Relaxed point defects in PtN2 (Pa-3)

Each is one defect in a periodic cell, named by the atoms that it adds and removes. Nearby atoms may have rearranged, and its site needn't be the most stable one. Unless it was free, the lattice is the bulk crystal's, which may come from another functional.

Ni in place of one Pt atom (N64NiPt31, charge -2, atomic moments summing to 1.9 μB), loosely relaxed in r2SCAN:
96
Lattice="9.6409 0 0 0 9.6409 0 0 0 9.6409" pbc="T T T"
Pt 7.247 2.402 0.002
N 4.409 1.996 0.403
N 9.237 1.98 0.403
N 2.818 4.415 0.407
N 7.645 4.407 0.406
N 4.414 6.823 0.406
N 9.248 6.838 0.392
N 2.804 9.244 0.391
N 7.66 9.233 0.403
N 1.993 1.993 1.99
N 6.824 1.995 1.992
N 0.407 4.407 1.994
N 5.23 4.41 1.995
N 1.995 6.824 1.994
N 6.827 6.825 1.996
N 0.408 9.233 1.974
N 5.233 9.232 1.995
Pt 0 2.401 2.39
Pt 4.822 2.405 2.401
Pt 2.405 4.821 2.403
Pt 7.234 4.819 2.404
Pt 0.007 7.246 2.399
Pt 4.823 7.233 2.404
Pt 2.393 9.639 2.4
Pt 7.238 9.636 2.391
N 4.416 0.408 2.815
N 9.243 0.395 2.802
N 2.816 2.813 2.811
N 7.646 2.813 2.813
N 4.41 5.229 2.815
N 9.232 5.226 2.814
N 2.819 7.643 2.812
N 7.648 7.646 2.814
N 1.999 0.405 4.403
N 6.826 0.408 4.409
N 0.408 2.817 4.412
N 5.23 2.819 4.407
N 1.999 5.228 4.406
N 6.825 5.229 4.406
N 0.408 7.644 4.405
N 5.23 7.644 4.409
Pt 0.001 0 4.818
Pt 4.822 0 4.818
Pt 2.406 2.404 4.819
Pt 7.233 2.406 4.82
Pt 0.001 4.82 4.818
Pt 4.822 4.821 4.818
Pt 2.408 7.232 4.817
Pt 7.234 7.234 4.817
N 4.412 1.997 5.226
N 9.233 1.997 5.229
N 2.818 4.41 5.228
N 7.644 4.411 5.228
N 4.412 6.823 5.227
N 9.234 6.823 5.222
N 2.818 9.231 5.227
N 7.644 9.234 5.232
N 1.995 1.996 6.822
N 6.825 1.999 6.824
N 0.41 4.414 6.821
N 5.231 4.411 6.821
N 1.997 6.828 6.823
N 6.827 6.828 6.825
N 0.398 9.244 6.833
N 5.226 9.232 6.821
Pt 2.403 0.005 7.244
Pt 7.248 0.002 7.235
Pt 4.82 2.407 7.23
Pt 9.637 2.393 7.234
Pt 2.408 4.823 7.23
Pt 7.236 4.82 7.231
Pt 0.003 7.239 7.243
Pt 4.821 7.234 7.232
N 4.408 0.408 7.641
N 2.817 2.817 7.64
N 7.648 2.817 7.642
N 4.411 5.231 7.641
N 9.235 5.233 7.641
N 2.819 7.646 7.644
N 7.65 7.649 7.646
N 9.234 0.406 7.661
N 1.982 0.408 9.232
N 6.838 0.396 9.244
N 0.394 2.802 9.242
N 5.228 2.819 9.229
N 1.998 5.232 9.228
N 6.825 5.225 9.228
N 5.234 7.645 9.232
N 0.406 7.66 9.231
Ni 0.001 -0.001 9.638
Pt 4.821 0 9.639
Pt 2.405 2.394 9.637
Pt 0.002 4.82 9.638
Pt 4.821 4.821 9.639
Pt 2.395 7.237 9.634
Pt 7.238 7.246 9.64

Ni in place of one Pt atom (N64NiPt31), relaxed in r2SCAN:
96
Lattice="9.6409 0 0 0 9.6409 0 0 0 9.6409" pbc="T T T"
Pt 2.4 2.403 0
N 4.41 1.998 0.408
N 9.241 1.956 0.399
N 2.82 4.411 0.407
N 7.642 4.41 0.408
N 4.41 6.822 0.406
N 9.24 6.855 0.398
N 2.784 9.241 0.402
N 7.683 9.24 0.4
N 1.998 2 1.997
N 6.822 1.998 1.998
N 0.41 4.409 1.998
N 5.231 4.41 1.999
N 1.999 6.824 1.996
N 6.824 6.824 1.997
N 0.4 9.242 1.956
N 5.231 9.231 1.997
Pt 2.403 0.003 2.398
Pt 7.241 0 2.4
Pt 0.002 2.399 2.401
Pt 4.82 2.409 2.408
Pt 2.409 4.821 2.407
Pt 7.232 4.821 2.407
Pt 0.002 7.238 2.397
Pt 4.821 7.232 2.408
N 4.41 0.408 2.819
N 9.24 0.401 2.78
N 2.82 2.819 2.817
N 7.644 2.817 2.815
N 4.411 5.231 2.817
N 9.233 5.232 2.818
N 2.819 7.644 2.814
N 7.646 7.642 2.816
N 2 0.409 4.407
N 6.822 0.407 4.407
N 0.407 2.822 4.408
N 5.23 2.822 4.409
N 2.001 5.231 4.407
N 6.822 5.229 4.407
N 0.409 7.643 4.408
N 5.23 7.643 4.409
Pt 0 0.001 4.819
Pt 4.821 0.001 4.819
Pt 2.407 2.409 4.819
Pt 7.231 2.408 4.819
Pt 0 4.821 4.819
Pt 4.821 4.822 4.819
Pt 2.409 7.232 4.819
Pt 7.231 7.231 4.819
N 4.41 2 5.228
N 9.231 1.998 5.228
N 2.819 4.411 5.23
N 7.641 4.41 5.23
N 4.411 6.822 5.228
N 9.233 6.819 5.228
N 2.819 9.234 5.231
N 7.641 9.231 5.231
N 1.996 2.001 6.822
N 6.822 1.999 6.824
N 0.408 4.41 6.819
N 5.229 4.411 6.82
N 1.997 6.825 6.822
N 6.821 6.822 6.82
N 5.23 9.233 6.819
N 0.399 9.24 6.857
Pt 2.398 0.002 7.237
Pt 4.821 2.41 7.23
Pt 9.64 2.402 7.239
Pt 2.409 4.822 7.23
Pt 7.231 4.821 7.23
Pt 4.821 7.232 7.229
Pt 9.639 7.242 7.236
Pt 7.237 9.639 7.239
N 4.409 0.41 7.64
N 2.817 2.818 7.641
N 7.643 2.818 7.642
N 4.41 5.231 7.64
N 9.231 5.231 7.639
N 2.819 7.644 7.639
N 7.643 7.642 7.64
N 9.239 0.4 7.681
N 1.957 0.402 9.238
N 6.856 0.4 9.236
N 0.401 2.786 9.239
N 5.23 2.821 9.232
N 2 5.231 9.228
N 6.821 5.23 9.229
N 5.231 7.644 9.229
N 0.4 7.685 9.238
Ni -0.001 -0.001 9.638
Pt 4.82 0.001 9.64
Pt 7.238 2.399 9.64
Pt 0.001 4.821 9.639
Pt 4.82 4.821 9.64
Pt 2.401 7.242 9.639
Pt 7.241 7.238 9.638

Ni in place of one Pt atom (N64NiPt31, charge -4, atomic moments summing to 1.9 μB), relaxed in r2SCAN:
96
Lattice="9.6409 0 0 0 9.6409 0 0 0 9.6409" pbc="T T T"
Pt 7.245 2.401 0.005
Pt 7.238 7.243 0.002
N 4.407 2.001 0.398
N 9.236 1.981 0.405
N 2.818 4.417 0.401
N 7.642 4.408 0.406
N 4.418 6.823 0.406
N 9.252 6.837 0.389
N 2.807 9.245 0.388
N 7.659 9.233 0.404
N 1.997 1.996 1.989
N 6.824 1.997 1.996
N 0.404 4.408 1.994
N 5.227 4.409 1.996
N 2 6.824 1.995
N 6.831 6.822 1.997
N 0.408 9.235 1.972
N 5.231 9.232 1.995
Pt 4.817 2.407 2.401
Pt 9.636 2.404 2.394
Pt 2.406 4.821 2.401
Pt 7.234 4.818 2.405
Pt 0.007 7.244 2.396
Pt 4.824 7.232 2.405
Pt 2.397 9.639 2.398
Pt 7.237 9.636 2.391
N 4.413 0.407 2.814
N 9.244 0.395 2.802
N 2.815 2.817 2.804
N 7.641 2.813 2.814
N 4.409 5.229 2.816
N 9.233 5.23 2.813
N 2.818 7.642 2.81
N 7.647 7.643 2.809
N 2.001 0.407 4.404
N 6.824 0.404 4.409
N 0.406 2.816 4.412
N 5.227 2.816 4.406
N 2 5.226 4.408
N 6.828 5.231 4.41
N 0.405 7.643 4.402
N 5.229 7.64 4.41
Pt 0.001 -0.001 4.818
Pt 4.822 -0.001 4.818
Pt 2.405 2.408 4.818
Pt 7.232 2.407 4.822
Pt 0.001 4.819 4.818
Pt 4.821 4.82 4.818
Pt 2.41 7.232 4.815
Pt 7.236 7.231 4.819
N 4.414 2 5.225
N 9.238 1.997 5.232
N 2.814 4.409 5.225
N 7.642 4.414 5.226
N 4.415 6.824 5.228
N 9.237 6.823 5.222
N 2.819 9.235 5.226
N 7.642 9.232 5.231
N 1.996 1.998 6.827
N 6.826 1.999 6.826
N 0.408 4.411 6.823
N 5.232 4.411 6.82
N 2.002 6.828 6.822
N 6.828 6.824 6.832
N 0.398 9.246 6.833
N 5.229 9.234 6.822
Pt 2.406 0.005 7.243
Pt 7.246 0.002 7.236
Pt 4.819 2.408 7.229
Pt 9.635 2.396 7.238
Pt 2.408 4.822 7.228
Pt 7.235 4.82 7.232
Pt 0.007 7.237 7.24
Pt 4.825 7.234 7.233
N 4.411 0.408 7.641
N 2.813 2.819 7.639
N 7.643 2.817 7.642
N 4.414 5.232 7.639
N 9.237 5.233 7.642
N 2.819 7.643 7.64
N 7.646 7.645 7.647
N 9.234 0.406 7.663
N 1.983 0.407 9.231
N 6.835 0.395 9.247
N 0.391 2.803 9.245
N 5.225 2.817 9.228
N 2 5.233 9.228
N 6.824 5.224 9.233
N 5.236 7.639 9.236
N 0.408 7.659 9.228
Pt 4.821 -0.001 9.639
Pt 2.405 2.397 9.634
Pt 0.001 4.82 9.639
Pt 4.821 4.82 9.638
Pt 2.397 7.238 9.632
Ni 0.001 9.64 9.638

Ni in place of one Pt atom (N64NiPt31, charge -1, atomic moments summing to 1 μB), relaxed in r2SCAN:
96
Lattice="9.6409 0 0 0 9.6409 0 0 0 9.6409" pbc="T T T"
Pt 2.4 7.248 0
Pt 7.238 7.24 0
N 9.248 1.94 0.393
N 4.414 1.996 0.405
N 2.82 4.414 0.407
N 7.646 4.402 0.406
N 4.41 6.821 0.406
N 9.241 6.861 0.403
N 2.799 9.243 0.4
N 7.671 9.233 0.4
N 2.002 1.991 1.995
N 6.825 1.99 1.992
N 0.41 4.403 1.995
N 5.232 4.408 1.997
N 2 6.825 2.002
N 6.827 6.82 1.998
N 0.412 9.23 1.982
N 5.235 9.23 1.997
Pt 0.007 2.387 2.394
Pt 4.825 2.404 2.404
Pt 2.409 4.82 2.404
Pt 7.236 4.815 2.404
Pt 0.007 7.24 2.409
Pt 4.824 7.23 2.407
Pt 2.402 9.638 2.406
Pt 7.242 9.634 2.394
N 4.418 0.407 2.817
N 9.248 0.39 2.803
N 2.822 2.815 2.815
N 7.648 2.808 2.809
N 4.412 5.228 2.816
N 9.234 5.22 2.815
N 2.823 7.642 2.821
N 7.648 7.641 2.817
N 2.002 0.405 4.407
N 6.825 0.405 4.405
N 0.409 2.819 4.403
N 5.232 2.819 4.407
N 2.002 5.228 4.407
N 6.826 5.227 4.406
N 0.411 7.642 4.411
N 5.232 7.642 4.409
Pt 0.002 -0.001 4.818
Pt 4.823 -0.001 4.818
Pt 2.409 2.405 4.818
Pt 7.234 2.405 4.815
Pt 0.002 4.82 4.818
Pt 4.823 4.82 4.818
Pt 2.411 7.231 4.822
Pt 7.234 7.23 4.819
N 4.413 1.997 5.227
N 9.234 1.997 5.223
N 2.82 4.41 5.23
N 7.644 4.409 5.229
N 4.413 6.82 5.229
N 9.236 6.819 5.232
N 2.82 9.231 5.232
N 7.644 9.231 5.23
N 1.997 1.999 6.82
N 6.824 1.997 6.818
N 0.411 4.417 6.821
N 5.232 4.41 6.82
N 1.998 6.831 6.827
N 6.825 6.825 6.822
N 0.397 9.248 6.832
N 5.227 9.231 6.82
Pt 2.402 0.006 7.243
Pt 7.243 0.001 7.23
Pt 4.823 2.407 7.229
Pt 9.639 2.397 7.226
Pt 2.41 4.825 7.231
Pt 7.234 4.819 7.231
Pt 4.821 7.232 7.232
Pt 9.64 7.25 7.242
N 4.41 0.408 7.64
N 2.819 2.819 7.639
N 7.647 2.815 7.636
N 4.413 5.23 7.64
N 9.234 5.235 7.641
N 2.821 7.65 7.645
N 7.645 7.648 7.642
N 9.231 0.409 7.654
N 1.975 0.404 9.237
N 6.846 0.393 9.237
N 0.405 2.776 9.233
N 5.236 2.819 9.23
N 2 5.234 9.23
N 6.826 5.223 9.229
N 5.231 7.643 9.23
N 0.4 7.697 9.243
Pt 4.823 0 9.639
Pt 2.408 2.397 9.637
Pt 7.245 2.389 9.636
Pt 0.002 4.819 9.638
Pt 4.823 4.821 9.639
Ni 0.002 9.638 9.637
